Relaxed crystal structures

MnSbO (P4/nmm), relaxed in r2SCAN+rVV10:
{"group": "P4/nmm", "origin": 2, "cell": {"a": 3.969, "c": 7.38}, "sites": [["Mn", "2c", 0.25, 0.25, 0.0496], ["Sb", "2c", 0.25, 0.25, 0.4343], ["O", "2a", 0.75, 0.25, 0]]}

LaMnAsO (P4/nmm), relaxed in r2SCAN+rVV10:
{"group": "P4/nmm", "origin": 2, "cell": {"a": 4.102, "c": 8.997}, "sites": [["La", "2c", 0.25, 0.25, 0.1337], ["Mn", "2b", 0.75, 0.25, 0.5], ["As", "2c", 0.25, 0.25, 0.6661], ["O", "2a", 0.75, 0.25, 0]]}

YMnAsO (P4/nmm), relaxed in r2SCAN+rVV10:
{"group": "P4/nmm", "origin": 2, "cell": {"a": 3.946, "c": 8.705}, "sites": [["Y", "2c", 0.25, 0.25, 0.123], ["Mn", "2b", 0.75, 0.25, 0.5], ["As", "2c", 0.25, 0.25, 0.6784], ["O", "2a", 0.75, 0.25, 0]]}

LaMnSbO (P4/nmm), relaxed in PBE:
{"group": "P4/nmm", "origin": 2, "cell": {"a": 4.213, "c": 9.604}, "sites": [["La", "2c", 0.25, 0.25, 0.1213], ["Mn", "2b", 0.75, 0.25, 0.5], ["Sb", "2c", 0.25, 0.25, 0.6745], ["O", "2a", 0.75, 0.25, 0]]}

ThMnGeO (P4/nmm), relaxed in r2SCAN+rVV10:
{"group": "P4/nmm", "origin": 2, "cell": {"a": 4.016, "c": 8.681}, "sites": [["Th", "2c", 0.25, 0.25, 0.1512], ["Mn", "2b", 0.75, 0.25, 0.5], ["Ge", "2c", 0.25, 0.25, 0.6792], ["O", "2a", 0.75, 0.25, 0]]}

YMnAsO (P4/nmm), relaxed in r2SCAN+rVV10:
{"group": "P4/nmm", "origin": 2, "cell": {"a": 4.173, "c": 10.039}, "sites": [["Y", "2c", 0.25, 0.25, 0.0904], ["Mn", "2b", 0.75, 0.25, 0.5], ["As", "2c", 0.25, 0.25, 0.3606], ["O", "2a", 0.75, 0.25, 0]]}

ScMnAsO (P4/nmm), relaxed in r2SCAN+rVV10:
{"group": "P4/nmm", "origin": 2, "cell": {"a": 4.013, "c": 9.469}, "sites": [["Sc", "2c", 0.25, 0.25, 0.0756], ["Mn", "2b", 0.75, 0.25, 0.5], ["As", "2c", 0.25, 0.25, 0.3447], ["O", "2a", 0.75, 0.25, 0]]}

La3Mn4As3O4 (P4/mmm), relaxed in r2SCAN+rVV10:
{"group": "P4/mmm", "cell": {"a": 4.136, "c": 15.264}, "sites": [["La", "1a", 0, 0, 0], ["La", "2h", 0.5, 0.5, 0.1625], ["O", "4i", 0, 0.5, 0.0961], ["As", "2g", 0, 0, 0.3048], ["Mn", "4i", 0, 0.5, 0.3976], ["As", "1d", 0.5, 0.5, 0.5]]}

SrMnO3 (Pm-3m), relaxed in r2SCAN+rVV10:
{"group": "Pm-3m", "cell": {"a": 3.78}, "sites": [["Sr", "1b", 0.5, 0.5, 0.5], ["Mn", "1a", 0, 0, 0], ["O", "3d", 0.5, 0, 0]]}

YMnAsO (I4mm), relaxed in r2SCAN+rVV10:
{"group": "I4mm", "cell": {"a": 3.986, "c": 36.25}, "sites": [["O", "4b", 0, 0.5, 0], ["Y", "2a", 0, 0, 0.0254], ["As", "2a", 0, 0, 0.1025], ["Mn", "4b", 0, 0.5, 0.1434], ["As", "2a", 0, 0, 0.6861], ["Y", "2a", 0, 0, 0.2318], ["O", "4b", 0, 0.5, 0.2621], ["Y", "2a", 0, 0, 0.7897], ["As", "2a", 0, 0, 0.3396], ["Mn", "4b", 0, 0.5, 0.3817], ["As", "2a", 0, 0, 0.9245], ["Y", "2a", 0, 0, 0.4685]]}

MnBiAsO (P4/nmm), relaxed in r2SCAN+rVV10:
{"group": "P4/nmm", "origin": 2, "cell": {"a": 3.993, "c": 8.999}, "sites": [["Bi", "2c", 0.25, 0.25, 0.1349], ["Mn", "2b", 0.75, 0.25, 0.5], ["As", "2c", 0.25, 0.25, 0.6717], ["O", "2a", 0.75, 0.25, 0]]}

LaMnAsO (R-3m), relaxed in r2SCAN+rVV10:
{"group": "R-3m", "cell": {"a": 4.105, "c": 32.293}, "sites": [["La", "6c", 0, 0, 0.38], ["Mn", "6c", 0, 0, 0.1931], ["As", "6c", 0, 0, 0.1136], ["O", "6c", 0, 0, 0.3061]]}

LaMnAsO (Cmcm), relaxed in r2SCAN+rVV10:
{"group": "Cmcm", "cell": {"a": 4.088, "b": 12.321, "c": 5.864}, "sites": [["La", "4c", 0, 0.3922, 0.25], ["Mn", "4c", 0, 0.1064, 0.25], ["As", "4c", 0, 0.7097, 0.25], ["O", "4a", 0, 0, 0]]}
